Relaxed structures from a DFT study of Zn on Ir's site at the 1/2⟨110⟩ edge dislocation in Ir (Fm-3m)

They can include metastable forms and reference structures, such as a clean host or a free molecule. Learned potentials proposed many of the starting structures, and made any amorphous part.

The defect in the dipole's cell (Ir743Zn), relaxed in PBEsol with the first 508 atoms held:
744
Lattice="42.242 0 0 0.0701 26.5451 2.3458 0 0 9.383" pbc="T T T"
Ir 2.668 1.22 0.73
Ir 16.853 1.278 0.72
Ir 5.489 1.352 0.706
Ir 8.315 1.439 0.677
Ir 11.181 1.449 0.669
Ir 14.026 1.4 0.69
Ir 28.224 7.383 0.734
Ir 30.926 7.353 0.733
Ir 33.63 7.372 0.733
Ir 36.332 7.435 0.734
Ir 25.526 7.457 0.736
Ir 39.026 7.532 0.736
Ir 22.84 7.565 0.741
Ir 41.702 7.654 0.747
Ir 36.507 0.834 0.788
Ir 39.303 0.955 0.769
Ir 42.103 1.085 0.75
Ir 20.177 7.7 0.76
Ir 2.107 7.796 0.775
Ir 17.555 7.863 0.803
Ir 4.707 7.96 0.83
Ir 7.276 8.044 0.896
Ir 9.841 8.022 0.949
Ir 12.414 8.031 0.931
Ir 14.977 8.009 0.867
Ir 6.8 3.602 1.431
Ir 9.733 3.622 1.377
Ir 12.665 3.618 1.392
Ir 37.836 3.08 1.538
Ir 21.181 3.238 1.515
Ir 40.616 3.198 1.523
Ir 1.162 3.329 1.503
Ir 18.383 3.382 1.49
Ir 3.962 3.468 1.474
Ir 15.565 3.534 1.456
Ir 26.924 9.634 1.507
Ir 29.598 9.582 1.502
Ir 32.273 9.576 1.502
Ir 34.949 9.616 1.505
Ir 24.257 9.728 1.515
Ir 37.622 9.698 1.511
Ir 40.283 9.813 1.522
Ir 0.686 9.95 1.541
Ir 21.604 9.854 1.529
Ir 40.096 16.521 1.542
Ir 35.063 2.984 1.55
Ir 18.97 10.005 1.554
Ir 3.313 10.1 1.57
Ir 5.931 10.223 1.606
Ir 13.737 10.248 1.623
Ir 16.351 10.158 1.589
Ir 8.541 10.271 1.633
Ir 11.137 10.272 1.638
Ir 0.492 16.664 1.564
Ir 3.149 16.787 1.577
Ir 16.514 16.827 1.579
Ir 5.818 16.881 1.584
Ir 8.494 16.936 1.588
Ir 11.169 16.945 1.59
Ir 13.844 16.908 1.586
Ir 8.284 5.759 2.011
Ir 11.192 5.761 1.983
Ir 14.15 5.728 2.069
Ir 17.116 5.632 2.23
Ir 5.264 5.703 2.182
Ir 30.916 5.138 2.314
Ir 25.435 5.249 2.306
Ir 28.178 5.171 2.312
Ir 33.652 5.159 2.313
Ir 36.393 5.227 2.308
Ir 39.138 5.327 2.3
Ir 22.684 5.359 2.296
Ir 41.892 5.447 2.288
Ir 19.923 5.49 2.277
Ir 2.424 5.579 2.26
Ir 36.253 11.873 2.282
Ir 38.904 11.98 2.296
Ir 41.544 12.115 2.315
Ir 20.355 12.164 2.323
Ir 1.937 12.261 2.339
Ir 38.68 18.671 2.3
Ir 41.312 18.822 2.337
Ir 40.864 25.39 2.347
Ir 1.424 25.523 2.329
Ir 4.221 25.648 2.309
Ir 18.241 25.573 2.321
Ir 7.017 25.749 2.291
Ir 15.44 25.696 2.301
Ir 9.823 25.798 2.282
Ir 12.638 25.779 2.285
Ir 17.726 12.317 2.352
Ir 4.569 12.395 2.368
Ir 15.094 12.433 2.383
Ir 7.204 12.476 2.398
Ir 9.835 12.503 2.415
Ir 12.462 12.49 2.409
Ir 1.739 18.95 2.353
Ir 4.428 19.056 2.357
Ir 7.128 19.131 2.358
Ir 15.235 19.091 2.356
Ir 9.832 19.166 2.358
Ir 12.534 19.152 2.358
Ir 38.052 25.254 2.368
Ir 6.901 1.404 3.036
Ir 12.611 1.437 3.022
Ir 9.741 1.451 3.015
Ir 37.904 0.892 3.124
Ir 40.702 1.019 3.105
Ir 1.263 1.153 3.086
Ir 18.266 1.205 3.077
Ir 4.078 1.289 3.065
Ir 15.44 1.345 3.052
Ir 26.874 7.415 3.08
Ir 29.575 7.362 3.079
Ir 32.278 7.357 3.079
Ir 34.981 7.399 3.079
Ir 24.181 7.507 3.083
Ir 37.68 7.48 3.08
Ir 21.505 7.63 3.094
Ir 40.367 7.59 3.086
Ir 0.788 7.722 3.104
Ir 18.86 7.777 3.123
Ir 3.413 7.877 3.145
Ir 37.529 14.145 3.074
Ir 40.161 14.284 3.102
Ir 0.554 14.429 3.126
Ir 19.109 14.479 3.132
Ir 3.196 14.561 3.144
Ir 16.465 14.604 3.149
Ir 0.226 21.094 3.146
Ir 2.979 21.211 3.135
Ir 5.723 21.307 3.128
Ir 13.938 21.339 3.125
Ir 16.682 21.254 3.132
Ir 8.463 21.368 3.123
Ir 11.2 21.38 3.123
Ir 16.264 7.949 3.179
Ir 5.994 8.019 3.209
Ir 13.695 8.034 3.247
Ir 5.849 14.661 3.157
Ir 8.505 14.715 3.168
Ir 11.159 14.723 3.171
Ir 13.813 14.687 3.163
Ir 39.701 20.963 3.17
Ir 8.557 8.041 3.273
Ir 11.129 8.018 3.297
Ir 8.262 3.624 3.741
Ir 11.193 3.619 3.722
Ir 19.783 3.308 3.849
Ir 2.56 3.398 3.836
Ir 5.374 3.54 3.803
Ir 16.979 3.456 3.82
Ir 14.134 3.597 3.773
Ir 28.261 9.602 3.85
Ir 30.936 9.573 3.847
Ir 33.611 9.59 3.849
Ir 36.449 3.028 3.89
Ir 39.225 3.137 3.877
Ir 42.009 3.262 3.859
Ir 25.59 9.676 3.856
Ir 36.286 9.652 3.853
Ir 22.928 9.787 3.867
Ir 38.954 9.752 3.861
Ir 20.285 9.927 3.886
Ir 41.608 9.879 3.876
Ir 2.001 10.024 3.9
Ir 17.659 10.085 3.916
Ir 4.623 10.17 3.934
Ir 38.783 16.446 3.872
Ir 41.413 16.594 3.9
Ir 1.818 16.728 3.917
Ir 4.482 16.838 3.927
Ir 17.845 16.773 3.92
Ir 7.156 16.914 3.933
Ir 9.832 16.946 3.935
Ir 12.507 16.933 3.934
Ir 15.18 16.873 3.929
Ir 40.962 23.214 3.93
Ir 1.507 23.342 3.911
Ir 4.286 23.459 3.897
Ir 7.058 23.548 3.886
Ir 15.374 23.501 3.892
Ir 9.83 23.593 3.882
Ir 12.601 23.575 3.884
Ir 15.043 10.213 3.953
Ir 7.238 10.257 3.968
Ir 9.84 10.274 3.984
Ir 12.435 10.265 3.979
Ir 9.744 5.763 4.33
Ir 6.777 5.737 4.43
Ir 12.648 5.752 4.35
Ir 15.676 5.691 4.517
Ir 24.061 5.301 4.647
Ir 37.765 5.274 4.65
Ir 21.305 5.423 4.634
Ir 40.514 5.385 4.641
Ir 1.031 5.513 4.623
Ir 3.833 5.646 4.58
Ir 18.526 5.561 4.604
Ir 34.925 11.836 4.621
Ir 37.58 11.921 4.634
Ir 5.619 25.703 4.646
Ir 14.04 25.745 4.637
Ir 8.418 25.781 4.63
Ir 11.232 25.798 4.628
Ir 29.547 5.148 4.66
Ir 32.284 5.142 4.66
Ir 26.807 5.205 4.655
Ir 35.022 5.188 4.657
Ir 40.225 12.045 4.651
Ir 0.62 12.187 4.672
Ir 19.04 12.241 4.683
Ir 3.253 12.332 4.699
Ir 5.886 12.443 4.729
Ir 16.41 12.382 4.713
Ir 13.778 12.468 4.744
Ir 39.99 18.75 4.668
Ir 0.401 18.888 4.692
Ir 3.081 19.006 4.701
Ir 16.582 19.046 4.701
Ir 5.777 19.098 4.703
Ir 13.885 19.127 4.703
Ir 8.48 19.154 4.704
Ir 11.183 19.165 4.704
Ir 39.46 25.323 4.703
Ir 42.266 25.457 4.684
Ir 2.823 25.587 4.665
Ir 16.84 25.638 4.656
Ir 8.52 12.495 4.755
Ir 11.148 12.501 4.761
Ir 42.103 1.085 5.442
Ir 2.668 1.22 5.422
Ir 16.853 1.279 5.411
Ir 5.489 1.353 5.398
Ir 8.315 1.439 5.369
Ir 11.181 1.449 5.36
Ir 14.027 1.4 5.381
Ir 28.224 7.383 5.425
Ir 30.926 7.353 5.424
Ir 33.63 7.372 5.425
Ir 36.332 7.435 5.425
Ir 25.526 7.457 5.427
Ir 39.026 7.532 5.428
Ir 22.84 7.565 5.433
Ir 41.702 7.653 5.439
Ir 38.845 14.211 5.434
Ir 36.507 0.834 5.479
Ir 39.303 0.955 5.46
Ir 20.177 7.7 5.451
Ir 2.107 7.796 5.467
Ir 17.555 7.863 5.494
Ir 4.706 7.96 5.521
Ir 41.478 14.357 5.46
Ir 1.874 14.498 5.481
Ir 17.789 14.546 5.487
Ir 4.521 14.617 5.497
Ir 7.177 14.694 5.509
Ir 9.832 14.725 5.517
Ir 12.485 14.711 5.514
Ir 15.139 14.652 5.502
Ir 41.089 21.03 5.501
Ir 1.604 21.155 5.486
Ir 4.352 21.263 5.477
Ir 7.094 21.343 5.471
Ir 15.309 21.3 5.474
Ir 9.832 21.38 5.468
Ir 12.568 21.366 5.469
Ir 7.276 8.044 5.588
Ir 9.841 8.022 5.641
Ir 12.414 8.031 5.622
Ir 14.977 8.009 5.559
Ir 15.564 3.534 6.148
Ir 6.8 3.602 6.122
Ir 9.733 3.622 6.068
Ir 12.665 3.618 6.084
Ir 35.063 2.984 6.241
Ir 37.836 3.08 6.229
Ir 21.181 3.238 6.207
Ir 40.616 3.198 6.214
Ir 1.162 3.329 6.194
Ir 18.384 3.381 6.181
Ir 3.962 3.468 6.166
Ir 26.924 9.634 6.198
Ir 29.598 9.582 6.194
Ir 32.273 9.576 6.193
Ir 34.949 9.616 6.197
Ir 24.257 9.728 6.206
Ir 37.622 9.698 6.203
Ir 40.283 9.813 6.213
Ir 0.686 9.95 6.232
Ir 21.604 9.854 6.221
Ir 18.97 10.005 6.245
Ir 40.096 16.521 6.234
Ir 2.897 23.403 6.249
Ir 16.763 23.449 6.244
Ir 5.673 23.508 6.236
Ir 13.988 23.544 6.232
Ir 8.444 23.577 6.229
Ir 11.215 23.592 6.228
Ir 3.313 10.1 6.262
Ir 5.931 10.223 6.298
Ir 13.737 10.248 6.314
Ir 16.351 10.158 6.28
Ir 8.541 10.271 6.324
Ir 11.137 10.272 6.33
Ir 0.492 16.664 6.256
Ir 3.149 16.787 6.269
Ir 16.514 16.827 6.271
Ir 5.818 16.881 6.276
Ir 8.494 16.936 6.28
Ir 11.169 16.945 6.281
Ir 13.844 16.908 6.277
Ir 39.565 23.145 6.288
Ir 0.115 23.28 6.266
Ir 8.284 5.759 6.702
Ir 11.192 5.761 6.675
Ir 14.15 5.728 6.76
Ir 17.116 5.632 6.922
Ir 5.264 5.703 6.873
Ir 30.916 5.138 7.006
Ir 25.435 5.249 6.998
Ir 28.178 5.17 7.004
Ir 33.652 5.159 7.005
Ir 36.393 5.227 7
Ir 39.138 5.327 6.992
Ir 22.684 5.359 6.987
Ir 41.892 5.447 6.98
Ir 19.923 5.49 6.968
Ir 2.424 5.579 6.952
Ir 36.253 11.873 6.973
Ir 38.904 11.98 6.988
Ir 41.544 12.115 7.006
Ir 20.355 12.164 7.015
Ir 1.936 12.261 7.031
Ir 17.726 12.317 7.043
Ir 38.68 18.671 6.992
Ir 41.312 18.822 7.029
Ir 1.739 18.95 7.044
Ir 4.428 19.056 7.048
Ir 7.128 19.131 7.049
Ir 15.235 19.091 7.048
Ir 9.832 19.166 7.05
Ir 12.534 19.152 7.049
Ir 40.864 25.39 7.039
Ir 1.424 25.523 7.02
Ir 4.221 25.648 7.001
Ir 18.241 25.573 7.013
Ir 7.017 25.749 6.983
Ir 15.441 25.696 6.992
Ir 9.823 25.798 6.973
Ir 12.638 25.779 6.977
Ir 4.569 12.395 7.059
Ir 15.094 12.433 7.075
Ir 7.204 12.476 7.089
Ir 9.835 12.503 7.106
Ir 12.462 12.49 7.101
Ir 38.052 25.254 7.06
Ir 15.44 1.345 7.743
Ir 6.901 1.405 7.728
Ir 12.611 1.437 7.714
Ir 9.741 1.451 7.706
Ir 37.904 0.892 7.816
Ir 40.702 1.019 7.797
Ir 1.264 1.153 7.778
Ir 18.266 1.205 7.769
Ir 4.078 1.289 7.756
Ir 26.874 7.415 7.772
Ir 29.575 7.362 7.77
Ir 32.278 7.357 7.77
Ir 34.981 7.399 7.771
Ir 24.181 7.507 7.775
Ir 37.68 7.48 7.772
Ir 21.505 7.63 7.786
Ir 40.367 7.59 7.777
Ir 0.788 7.722 7.796
Ir 18.86 7.777 7.815
Ir 3.413 7.877 7.837
Ir 37.529 14.145 7.766
Ir 40.161 14.284 7.794
Ir 0.554 14.429 7.817
Ir 19.109 14.479 7.824
Ir 3.196 14.561 7.835
Ir 16.465 14.604 7.841
Ir 5.849 14.661 7.849
Ir 0.226 21.094 7.838
Ir 2.979 21.211 7.827
Ir 5.723 21.307 7.819
Ir 13.938 21.339 7.817
Ir 16.682 21.254 7.824
Ir 8.463 21.368 7.815
Ir 11.2 21.38 7.814
Ir 16.264 7.949 7.87
Ir 5.994 8.019 7.9
Ir 13.695 8.034 7.938
Ir 8.505 14.715 7.86
Ir 11.159 14.723 7.863
Ir 13.813 14.687 7.855
Ir 39.701 20.963 7.862
Ir 8.558 8.041 7.964
Ir 11.129 8.018 7.988
Ir 8.262 3.625 8.433
Ir 11.194 3.619 8.413
Ir 19.783 3.308 8.541
Ir 2.56 3.398 8.527
Ir 5.374 3.54 8.494
Ir 16.979 3.456 8.511
Ir 14.134 3.597 8.465
Ir 28.261 9.602 8.542
Ir 30.935 9.573 8.539
Ir 33.611 9.59 8.54
Ir 25.59 9.676 8.547
Ir 36.286 9.652 8.545
Ir 36.449 3.028 8.582
Ir 39.225 3.137 8.568
Ir 42.009 3.262 8.551
Ir 22.928 9.787 8.558
Ir 38.954 9.752 8.553
Ir 20.285 9.927 8.577
Ir 41.608 9.879 8.567
Ir 2.001 10.024 8.591
Ir 17.659 10.085 8.608
Ir 4.623 10.17 8.625
Ir 15.043 10.213 8.644
Ir 38.783 16.446 8.564
Ir 41.413 16.594 8.592
Ir 1.818 16.728 8.609
Ir 4.482 16.838 8.619
Ir 17.845 16.773 8.612
Ir 7.156 16.914 8.624
Ir 9.832 16.946 8.627
Ir 12.507 16.933 8.625
Ir 15.18 16.873 8.62
Ir 40.962 23.214 8.622
Ir 1.507 23.342 8.603
Ir 4.286 23.459 8.588
Ir 7.058 23.548 8.577
Ir 15.374 23.501 8.583
Ir 9.83 23.593 8.574
Ir 12.601 23.575 8.575
Ir 7.238 10.257 8.659
Ir 9.84 10.274 8.675
Ir 12.435 10.265 8.671
Ir 9.744 5.764 9.022
Ir 12.648 5.752 9.041
Ir 6.776 5.737 9.122
Ir 15.676 5.691 9.209
Ir 26.807 5.205 9.347
Ir 35.022 5.188 9.348
Ir 24.061 5.301 9.339
Ir 37.765 5.274 9.342
Ir 21.305 5.423 9.326
Ir 40.515 5.385 9.332
Ir 1.031 5.513 9.315
Ir 3.833 5.646 9.271
Ir 18.526 5.561 9.295
Ir 34.925 11.836 9.313
Ir 37.58 11.921 9.326
Ir 40.225 12.045 9.342
Ir 16.84 25.638 9.348
Ir 5.619 25.703 9.337
Ir 14.04 25.745 9.329
Ir 8.418 25.781 9.322
Ir 11.232 25.798 9.319
Ir 29.547 5.148 9.351
Ir 32.284 5.142 9.352
Ir 0.62 12.187 9.363
Ir 19.04 12.241 9.374
Ir 3.253 12.332 9.39
Ir 5.886 12.443 9.421
Ir 16.41 12.382 9.404
Ir 8.52 12.495 9.446
Ir 13.777 12.468 9.436
Ir 39.99 18.75 9.36
Ir 0.401 18.888 9.384
Ir 3.081 19.006 9.393
Ir 16.582 19.046 9.392
Ir 5.777 19.098 9.395
Ir 13.885 19.127 9.395
Ir 8.48 19.154 9.395
Ir 11.183 19.165 9.395
Ir 39.46 25.323 9.395
Ir 42.266 25.457 9.375
Ir 2.823 25.587 9.356
Ir 11.148 12.501 9.452
Ir 38.845 14.211 10.126
Ir 41.478 14.357 10.152
Ir 1.874 14.498 10.172
Ir 17.789 14.546 10.179
Ir 4.521 14.617 10.188
Ir 7.177 14.694 10.201
Ir 9.832 14.725 10.209
Ir 12.485 14.711 10.206
Ir 15.139 14.652 10.194
Ir 41.089 21.03 10.192
Ir 1.604 21.155 10.178
Ir 4.352 21.263 10.168
Ir 7.094 21.343 10.162
Ir 15.309 21.3 10.166
Ir 9.832 21.38 10.16
Ir 12.568 21.366 10.161
Ir 2.897 23.403 10.941
Ir 16.763 23.449 10.936
Ir 5.673 23.508 10.928
Ir 13.988 23.544 10.924
Ir 8.444 23.577 10.92
Ir 11.215 23.592 10.92
Ir 39.565 23.145 10.979
Ir 0.115 23.28 10.957
Ir 19.674 1.134 0.742
Ir 28.088 0.749 0.799
Ir 30.891 0.712 0.804
Ir 33.713 0.753 0.805
Ir 25.29 0.856 0.778
Ir 22.485 0.991 0.76
Ir 26.749 2.998 1.546
Ir 23.971 3.107 1.532
Ir 29.654 16.249 1.46
Ir 32.25 16.249 1.457
Ir 27.05 16.294 1.481
Ir 34.856 16.272 1.476
Ir 24.435 16.414 1.517
Ir 37.472 16.373 1.509
Ir 21.812 16.567 1.548
Ir 29.52 2.934 1.554
Ir 32.289 2.928 1.554
Ir 19.172 16.71 1.567
Ir 30.955 18.511 2.142
Ir 28.39 18.515 2.181
Ir 33.529 18.468 2.181
Ir 36.094 18.517 2.243
Ir 28.288 11.823 2.273
Ir 30.942 11.795 2.265
Ir 33.596 11.811 2.271
Ir 25.636 11.9 2.285
Ir 22.989 12.017 2.301
Ir 25.834 18.555 2.264
Ir 23.237 18.723 2.31
Ir 20.597 18.866 2.341
Ir 21.046 25.436 2.339
Ir 17.925 18.993 2.352
Ir 26.7 25.136 2.388
Ir 29.513 25.051 2.408
Ir 32.414 25.08 2.424
Ir 35.236 25.137 2.395
Ir 23.86 25.288 2.359
Ir 29.634 14.025 3.028
Ir 32.262 14.018 3.025
Ir 27.005 14.077 3.05
Ir 34.894 14.053 3.045
Ir 32.295 0.715 3.149
Ir 26.69 0.797 3.134
Ir 35.113 0.79 3.144
Ir 23.896 0.913 3.112
Ir 21.079 1.063 3.098
Ir 24.371 14.178 3.08
Ir 21.742 14.332 3.109
Ir 19.429 21.14 3.138
Ir 29.489 0.725 3.151
Ir 24.929 20.848 3.19
Ir 36.867 20.838 3.236
Ir 22.163 21.007 3.155
Zn 27.972 20.78 3.37
Ir 33.923 20.767 3.398
Ir 31.039 20.758 3.462
Ir 30.95 16.248 3.799
Ir 25.743 16.335 3.843
Ir 28.355 16.285 3.81
Ir 33.55 16.251 3.809
Ir 36.163 16.312 3.838
Ir 30.906 2.923 3.9
Ir 33.675 2.949 3.897
Ir 25.361 3.048 3.885
Ir 28.134 2.958 3.897
Ir 22.58 3.168 3.869
Ir 23.125 16.49 3.879
Ir 20.495 16.641 3.904
Ir 23.736 23.109 3.943
Ir 20.938 23.262 3.922
Ir 18.152 23.391 3.905
Ir 26.574 22.937 3.986
Ir 29.511 22.881 4.042
Ir 35.342 22.948 3.999
Ir 38.168 23.075 3.956
Ir 32.462 22.901 4.06
Ir 29.677 18.516 4.494
Ir 32.246 18.485 4.501
Ir 29.615 11.803 4.613
Ir 32.269 11.797 4.613
Ir 26.962 11.854 4.624
Ir 24.311 11.953 4.639
Ir 27.101 18.489 4.574
Ir 34.809 18.479 4.556
Ir 24.536 18.626 4.627
Ir 37.382 18.587 4.619
Ir 21.671 12.089 4.657
Ir 21.92 18.797 4.674
Ir 19.262 18.931 4.694
Ir 28.114 25.083 4.747
Ir 25.273 25.21 4.712
Ir 36.646 25.192 4.727
Ir 22.449 25.365 4.695
Ir 19.642 25.507 4.675
Ir 30.973 25.063 4.766
Ir 33.832 25.1 4.76
Ir 19.675 1.133 5.434
Ir 28.32 14.043 5.379
Ir 30.947 14.017 5.369
Ir 33.577 14.029 5.379
Ir 25.687 14.117 5.411
Ir 36.211 14.091 5.405
Ir 23.056 14.253 5.441
Ir 28.087 0.744 5.495
Ir 30.902 0.721 5.503
Ir 33.71 0.75 5.495
Ir 25.289 0.855 5.473
Ir 22.487 0.99 5.451
Ir 20.426 14.405 5.467
Ir 23.578 20.932 5.513
Ir 38.3 20.896 5.538
Ir 20.8 21.076 5.492
Ir 18.055 21.2 5.482
Ir 26.565 20.804 5.695
Ir 35.417 20.793 5.657
Ir 29.523 20.752 5.813
Ir 32.417 20.753 5.803
Ir 32.249 16.244 6.148
Ir 29.654 16.257 6.148
Ir 29.518 2.934 6.244
Ir 32.291 2.932 6.246
Ir 26.749 2.999 6.237
Ir 23.971 3.107 6.223
Ir 27.051 16.288 6.172
Ir 34.856 16.271 6.168
Ir 24.435 16.407 6.208
Ir 37.472 16.373 6.201
Ir 21.812 16.566 6.24
Ir 19.173 16.71 6.259
Ir 25.151 23.018 6.29
Ir 36.765 23.008 6.32
Ir 22.34 23.189 6.276
Ir 19.544 23.329 6.259
Ir 28.049 22.898 6.365
Ir 30.962 22.897 6.395
Ir 33.907 22.901 6.376
Ir 30.958 18.499 6.833
Ir 25.825 18.544 6.94
Ir 28.387 18.494 6.873
Ir 33.527 18.471 6.869
Ir 36.093 18.518 6.935
Ir 28.288 11.824 6.964
Ir 30.942 11.795 6.957
Ir 33.596 11.811 6.963
Ir 25.635 11.899 6.978
Ir 22.989 12.017 6.993
Ir 23.237 18.719 7.001
Ir 20.596 18.867 7.031
Ir 17.925 18.993 7.044
Ir 21.046 25.436 7.03
Ir 26.693 25.141 7.066
Ir 29.539 25.072 7.109
Ir 32.403 25.071 7.112
Ir 35.237 25.136 7.088
Ir 23.869 25.283 7.051
Ir 29.635 14.026 7.717
Ir 32.261 14.018 7.718
Ir 27.003 14.08 7.737
Ir 34.894 14.052 7.737
Ir 29.488 0.725 7.842
Ir 32.308 0.729 7.848
Ir 26.688 0.799 7.828
Ir 35.111 0.789 7.834
Ir 23.889 0.921 7.807
Ir 21.081 1.062 7.788
Ir 24.37 14.18 7.773
Ir 21.741 14.33 7.8
Ir 22.175 21.008 7.85
Ir 19.43 21.141 7.832
Ir 36.876 20.837 7.927
Ir 24.932 20.856 7.86
Ir 28.083 20.779 8.141
Ir 33.901 20.767 8.095
Ir 31.005 20.753 8.153
Ir 30.952 16.249 8.492
Ir 25.743 16.343 8.537
Ir 28.358 16.263 8.506
Ir 33.552 16.25 8.5
Ir 36.164 16.312 8.529
Ir 30.903 2.923 8.591
Ir 25.362 3.049 8.577
Ir 28.135 2.961 8.589
Ir 33.678 2.953 8.591
Ir 22.578 3.171 8.561
Ir 23.126 16.49 8.571
Ir 20.495 16.643 8.597
Ir 23.736 23.12 8.64
Ir 38.169 23.076 8.649
Ir 20.938 23.262 8.613
Ir 18.151 23.391 8.596
Ir 26.547 22.933 8.656
Ir 32.437 22.905 8.743
Ir 35.343 22.944 8.688
Ir 29.546 22.893 8.769
Ir 29.669 18.513 9.197
Ir 32.247 18.479 9.191
Ir 34.81 18.477 9.247
Ir 29.615 11.805 9.305
Ir 32.268 11.799 9.305
Ir 26.961 11.855 9.315
Ir 24.311 11.955 9.33
Ir 21.672 12.089 9.349
Ir 27.112 18.489 9.251
Ir 24.542 18.637 9.327
Ir 37.382 18.588 9.311
Ir 21.922 18.795 9.366
Ir 19.264 18.933 9.385
Ir 28.102 25.085 9.427
Ir 33.825 25.097 9.446
Ir 25.283 25.209 9.406
Ir 36.645 25.191 9.418
Ir 22.45 25.365 9.385
Ir 19.642 25.506 9.367
Ir 30.975 25.074 9.466
Ir 28.319 14.042 10.073
Ir 30.945 14.027 10.063
Ir 33.576 14.03 10.07
Ir 25.687 14.12 10.103
Ir 36.211 14.091 10.097
Ir 23.057 14.256 10.133
Ir 20.426 14.405 10.158
Ir 26.349 20.776 10.249
Ir 23.576 20.942 10.203
Ir 38.299 20.897 10.231
Ir 20.799 21.075 10.18
Ir 18.049 21.2 10.172
Ir 35.408 20.795 10.345
Ir 29.582 20.766 10.514
Ir 32.43 20.754 10.477
Ir 19.542 23.328 10.949
Ir 27.978 22.876 11.017
Ir 25.171 23.033 11.013
Ir 36.763 23.007 11.011
Ir 22.335 23.189 10.968
Ir 30.997 22.902 11.122
Ir 33.901 22.906 11.065
